Relaxed structures from a DFT study of these cases:
- HfCl4 adsorbed on a full inhibitor layer of aniline (bound by aniline → aniline*; 1.8 per nm²) on bare Pt(111)
- the reaction HfCl4 → HfCl3* + Cl* at a full inhibitor layer of aniline (bound by aniline → aniline*; 1.8 per nm²) on bare Pt(111)
- the reaction [C6H6N]H* + HfCl4 → [C6H6N]HfCl3* + HCl at a full inhibitor layer of aniline (bound by aniline → aniline*; 1.8 per nm²) on bare Pt(111)
- HfCl4 adsorbed on a full inhibitor layer of aniline (bound by aniline → aniline*; 1.8 per nm²), less one molecule per cell, on bare Pt(111)

They can include metastable forms and reference structures, such as a clean host or a free molecule. Learned potentials proposed many of the starting structures, and made any amorphous part.

A slab (C12Cl4H14HfN2Pt100), relaxed in r2SCAN+rVV10 with the first 50 atoms held:
133
Lattice="13.878 0 0 -6.939 12.0187 0 0 0 22.5" pbc="T T F"
Pt 0 1.602 6
Pt 2.776 1.602 6
Pt 5.551 1.602 6
Pt 8.327 1.602 6
Pt 11.102 1.602 6
Pt -1.388 4.006 6
Pt 1.388 4.006 6
Pt 4.163 4.006 6
Pt 6.939 4.006 6
Pt 9.715 4.006 6
Pt -2.776 6.41 6
Pt 0 6.41 6
Pt 2.776 6.41 6
Pt 5.551 6.41 6
Pt 8.327 6.41 6
Pt -4.163 8.814 6
Pt -1.388 8.814 6
Pt 1.388 8.814 6
Pt 4.163 8.814 6
Pt 6.939 8.814 6
Pt -5.551 11.217 6
Pt -2.776 11.217 6
Pt 0 11.217 6
Pt 2.776 11.217 6
Pt 5.551 11.217 6
Pt 1.388 0.801 8.266
Pt 4.163 0.801 8.266
Pt 6.939 0.801 8.266
Pt 9.715 0.801 8.266
Pt 12.49 0.801 8.266
Pt 0 3.205 8.266
Pt 2.776 3.205 8.266
Pt 5.551 3.205 8.266
Pt 8.327 3.205 8.266
Pt 11.102 3.205 8.266
Pt -1.388 5.609 8.266
Pt 1.388 5.609 8.266
Pt 4.163 5.609 8.266
Pt 6.939 5.609 8.266
Pt 9.715 5.609 8.266
Pt -2.776 8.012 8.266
Pt 0 8.012 8.266
Pt 2.776 8.012 8.266
Pt 5.551 8.012 8.266
Pt 8.327 8.012 8.266
Pt -4.163 10.416 8.266
Pt -1.388 10.416 8.266
Pt 1.388 10.416 8.266
Pt 4.163 10.416 8.266
Pt 6.939 10.416 8.266
Pt 11.088 0.007 10.528
Pt -1.345 2.384 10.492
Pt 4.181 2.382 10.543
Pt 6.944 2.387 10.479
Pt 9.726 2.467 10.535
Pt -2.761 4.815 10.544
Pt 0.047 4.783 10.48
Pt 2.79 4.78 10.505
Pt 5.525 4.801 10.504
Pt 8.334 4.831 10.547
Pt -1.391 7.185 10.509
Pt 1.393 7.239 10.5
Pt 6.962 7.194 10.525
Pt 4.158 7.254 10.52
Pt -5.518 9.596 10.54
Pt -2.796 9.593 10.532
Pt 0.015 9.612 10.515
Pt 5.548 9.601 10.507
Pt -6.904 12.013 10.499
Pt -4.114 12.013 10.51
Pt 1.419 2.367 10.564
Pt 9.715 7.196 10.557
Pt 2.776 9.64 10.565
Pt -1.324 11.968 10.563
Pt 1.417 12.013 10.563
Pt 6.895 3.949 12.728
Pt -1.304 3.991 12.74
Pt 2.78 6.363 12.731
Pt -1.374 8.81 12.732
Pt 5.646 11.245 12.728
Pt 5.599 1.538 12.804
Pt 8.335 1.668 12.76
Pt 11.162 1.69 12.759
Pt 0.064 6.331 12.768
Pt 5.478 6.432 12.758
Pt 1.342 8.729 12.841
Pt 6.907 8.853 12.762
Pt -5.475 11.173 12.785
Pt -2.738 11.186 12.82
Pt 2.848 1.527 12.912
Pt 0.062 1.589 12.885
Pt 1.422 3.989 12.881
Pt 4.182 3.972 12.873
Pt 9.726 4.043 12.938
Pt -2.655 6.401 12.852
Pt 8.184 6.395 12.898
Pt 4.136 8.86 12.92
Pt 2.863 11.368 12.904
Pt -4.121 8.73 12.969
Pt 0.058 11.158 12.992
C 9.556 4.766 14.938
C 8.388 5.667 14.929
C -2.898 6.856 14.921
C 8.509 7.087 14.943
C -4.073 7.77 14.895
C 1.105 9.141 14.917
C 3.625 9.354 14.931
C 0.888 10.614 14.903
C 3.417 10.815 14.927
C 2.12 11.407 14.951
Hf 2.122 2.755 15.165
H 7.443 5.23 15.238
C -3.051 5.446 15.196
C 2.409 8.582 15.194
H 4.263 11.421 15.239
H 8.969 0.419 15.277
H -1.982 7.298 15.308
H 7.655 7.673 15.267
H 0.272 8.56 15.308
Cl -0.116 1.583 15.366
Cl 4.245 4.113 15.366
H 9.414 3.866 15.535
H -3.987 8.649 15.536
H 4.485 9.032 15.519
H 0.083 10.966 15.55
H -2.087 3.736 15.71
N -2.058 4.747 15.745
H 3.423 6.9 15.71
N 2.529 7.373 15.739
H -1.122 5.126 15.823
H 1.736 6.746 15.819
Cl 3.085 1.088 16.541
Cl 1.117 4.498 16.576

A slab (C12Cl4H14HfN2Pt100), relaxed in r2SCAN+rVV10 with the first 50 atoms held:
133
Lattice="13.878 0 0 -6.939 12.0187 0 0 0 22.5" pbc="T T F"
Pt 0 1.602 6
Pt 2.776 1.602 6
Pt 5.551 1.602 6
Pt 8.327 1.602 6
Pt 11.102 1.602 6
Pt -1.388 4.006 6
Pt 1.388 4.006 6
Pt 4.163 4.006 6
Pt 6.939 4.006 6
Pt 9.715 4.006 6
Pt -2.776 6.41 6
Pt 0 6.41 6
Pt 2.776 6.41 6
Pt 5.551 6.41 6
Pt 8.327 6.41 6
Pt -4.163 8.814 6
Pt -1.388 8.814 6
Pt 1.388 8.814 6
Pt 4.163 8.814 6
Pt 6.939 8.814 6
Pt -5.551 11.217 6
Pt -2.776 11.217 6
Pt 0 11.217 6
Pt 2.776 11.217 6
Pt 5.551 11.217 6
Pt 1.388 0.801 8.266
Pt 4.163 0.801 8.266
Pt 6.939 0.801 8.266
Pt 9.715 0.801 8.266
Pt 12.49 0.801 8.266
Pt 0 3.205 8.266
Pt 2.776 3.205 8.266
Pt 5.551 3.205 8.266
Pt 8.327 3.205 8.266
Pt 11.102 3.205 8.266
Pt -1.388 5.609 8.266
Pt 1.388 5.609 8.266
Pt 4.163 5.609 8.266
Pt 6.939 5.609 8.266
Pt 9.715 5.609 8.266
Pt -2.776 8.012 8.266
Pt 0 8.012 8.266
Pt 2.776 8.012 8.266
Pt 5.551 8.012 8.266
Pt 8.327 8.012 8.266
Pt -4.163 10.416 8.266
Pt -1.388 10.416 8.266
Pt 1.388 10.416 8.266
Pt 4.163 10.416 8.266
Pt 6.939 10.416 8.266
Pt 0.033 0.002 10.501
Pt 11.098 0.002 10.517
Pt -1.337 2.411 10.546
Pt 4.179 2.38 10.545
Pt 6.937 2.382 10.479
Pt 9.72 2.447 10.52
Pt -2.756 4.806 10.52
Pt 0.036 4.765 10.504
Pt 2.785 4.776 10.502
Pt 5.522 4.802 10.505
Pt 8.324 4.828 10.53
Pt -1.39 7.188 10.506
Pt 1.406 7.236 10.484
Pt 4.172 7.248 10.522
Pt 6.97 7.19 10.542
Pt -5.518 9.592 10.545
Pt -2.796 9.597 10.529
Pt 0.025 9.61 10.51
Pt 5.561 9.596 10.51
Pt -4.117 12.01 10.513
Pt 1.423 2.361 10.572
Pt 9.717 7.196 10.55
Pt 2.792 9.631 10.564
Pt -1.324 11.965 10.564
Pt 1.42 11.999 10.556
Pt 6.886 3.94 12.731
Pt 0.101 6.35 12.732
Pt 2.798 6.358 12.728
Pt -1.359 8.826 12.72
Pt 5.65 11.231 12.728
Pt 5.588 1.531 12.811
Pt 8.312 1.63 12.756
Pt 11.154 1.648 12.752
Pt -1.312 3.991 12.843
Pt 9.672 3.981 12.837
Pt -2.659 6.387 12.804
Pt 5.489 6.422 12.776
Pt 1.359 8.738 12.835
Pt 6.92 8.841 12.783
Pt -5.469 11.156 12.791
Pt -2.739 11.183 12.826
Pt 2.848 1.518 12.926
Pt 0.073 1.565 12.903
Pt 1.438 3.979 12.889
Pt 4.186 3.964 12.873
Pt 8.188 6.396 12.917
Pt 4.154 8.844 12.925
Pt 2.861 11.338 12.898
Pt -4.106 8.726 12.988
Pt 0.056 11.159 12.997
C 9.693 4.745 14.812
C -2.895 5.444 14.819
N -1.758 4.582 14.931
C 8.517 5.62 14.923
C -2.784 6.871 14.893
C -3.979 7.749 14.918
C 1.114 9.134 14.913
C 3.635 9.342 14.935
C 0.897 10.607 14.905
C 3.428 10.803 14.925
C 2.131 11.397 14.948
C 8.614 7.04 14.969
Hf 2.142 2.737 15.172
H -1.845 7.296 15.233
C 2.418 8.572 15.194
H 4.275 11.41 15.229
H 8.984 0.41 15.27
H -0.91 5.007 15.309
H 7.601 5.154 15.274
H 7.762 7.602 15.336
H 0.281 8.552 15.302
Cl -0.084 1.537 15.381
H -1.949 3.718 15.434
H 9.656 3.853 15.441
Cl 4.236 4.124 15.385
H 4.492 9.021 15.526
H -3.898 8.616 15.574
H 0.096 10.959 15.558
H 3.427 6.887 15.707
N 2.534 7.362 15.738
H 1.74 6.737 15.815
Cl 1.064 4.496 16.538
Cl 3.11 1.105 16.588

A slab (C12Cl4H14HfN2Pt100), relaxed in r2SCAN+rVV10 with the first 50 atoms held:
133
Lattice="13.878 0 0 -6.939 12.0187 0 0 0 22.5" pbc="T T F"
Pt 0 1.602 6
Pt 2.776 1.602 6
Pt 5.551 1.602 6
Pt 8.327 1.602 6
Pt 11.102 1.602 6
Pt -1.388 4.006 6
Pt 1.388 4.006 6
Pt 4.163 4.006 6
Pt 6.939 4.006 6
Pt 9.715 4.006 6
Pt -2.776 6.41 6
Pt 0 6.41 6
Pt 2.776 6.41 6
Pt 5.551 6.41 6
Pt 8.327 6.41 6
Pt -4.163 8.814 6
Pt -1.388 8.814 6
Pt 1.388 8.814 6
Pt 4.163 8.814 6
Pt 6.939 8.814 6
Pt -5.551 11.217 6
Pt -2.776 11.217 6
Pt 0 11.217 6
Pt 2.776 11.217 6
Pt 5.551 11.217 6
Pt 1.388 0.801 8.266
Pt 4.163 0.801 8.266
Pt 6.939 0.801 8.266
Pt 9.715 0.801 8.266
Pt 12.49 0.801 8.266
Pt 0 3.205 8.266
Pt 2.776 3.205 8.266
Pt 5.551 3.205 8.266
Pt 8.327 3.205 8.266
Pt 11.102 3.205 8.266
Pt -1.388 5.609 8.266
Pt 1.388 5.609 8.266
Pt 4.163 5.609 8.266
Pt 6.939 5.609 8.266
Pt 9.715 5.609 8.266
Pt -2.776 8.012 8.266
Pt 0 8.012 8.266
Pt 2.776 8.012 8.266
Pt 5.551 8.012 8.266
Pt 8.327 8.012 8.266
Pt -4.163 10.416 8.266
Pt -1.388 10.416 8.266
Pt 1.388 10.416 8.266
Pt 4.163 10.416 8.266
Pt 6.939 10.416 8.266
Pt 11.087 0.008 10.527
Pt -1.346 2.384 10.491
Pt 4.18 2.384 10.544
Pt 6.942 2.387 10.479
Pt 9.724 2.468 10.534
Pt -2.762 4.815 10.545
Pt 0.047 4.782 10.48
Pt 2.79 4.78 10.505
Pt 5.525 4.801 10.503
Pt 8.334 4.831 10.549
Pt -1.391 7.185 10.509
Pt 1.392 7.238 10.499
Pt 6.962 7.193 10.526
Pt 4.158 7.254 10.521
Pt -5.519 9.595 10.541
Pt -2.797 9.594 10.531
Pt 0.014 9.612 10.515
Pt 5.548 9.6 10.507
Pt -6.905 12.013 10.499
Pt -4.115 12.013 10.51
Pt 1.418 2.367 10.564
Pt 9.715 7.196 10.556
Pt 2.776 9.64 10.565
Pt -1.325 11.968 10.564
Pt 1.415 12.012 10.562
Pt 6.893 3.948 12.729
Pt -1.305 3.99 12.74
Pt 2.778 6.363 12.732
Pt -1.375 8.81 12.731
Pt 5.645 11.244 12.727
Pt 5.598 1.537 12.805
Pt 8.333 1.668 12.759
Pt 11.16 1.69 12.757
Pt 0.062 6.331 12.768
Pt 5.476 6.43 12.759
Pt 1.34 8.729 12.841
Pt 6.906 8.851 12.763
Pt -5.477 11.173 12.784
Pt -2.74 11.186 12.82
Pt 2.846 1.527 12.911
Pt 0.06 1.588 12.883
Pt 1.42 3.987 12.882
Pt 4.179 3.971 12.874
Pt 9.726 4.043 12.94
Pt -2.657 6.401 12.851
Pt 8.182 6.393 12.9
Pt 4.134 8.858 12.92
Pt 2.862 11.367 12.903
Pt -4.123 8.73 12.968
Pt 0.056 11.158 12.991
C 9.559 4.766 14.94
C 8.389 5.666 14.931
C -2.897 6.858 14.919
C 8.508 7.087 14.944
C -4.073 7.771 14.894
C 1.103 9.141 14.916
C 3.624 9.355 14.932
C 0.886 10.615 14.902
C 3.416 10.816 14.926
C 2.118 11.408 14.949
Hf 2.12 2.756 15.166
H 7.445 5.229 15.241
C -3.049 5.448 15.196
C 2.408 8.583 15.194
H 4.261 11.422 15.238
H 8.967 0.42 15.274
H -1.982 7.302 15.305
H 7.654 7.671 15.269
H 0.271 8.561 15.307
Cl -0.116 1.586 15.367
Cl 4.245 4.115 15.366
H 9.417 3.866 15.538
H -3.988 8.65 15.536
H 4.483 9.033 15.519
H 0.082 10.967 15.55
H -2.083 3.74 15.713
N -2.055 4.751 15.745
H 3.422 6.902 15.712
N 2.527 7.374 15.741
H -1.12 5.132 15.822
H 1.735 6.747 15.821
Cl 3.088 1.088 16.537
Cl 1.119 4.499 16.579
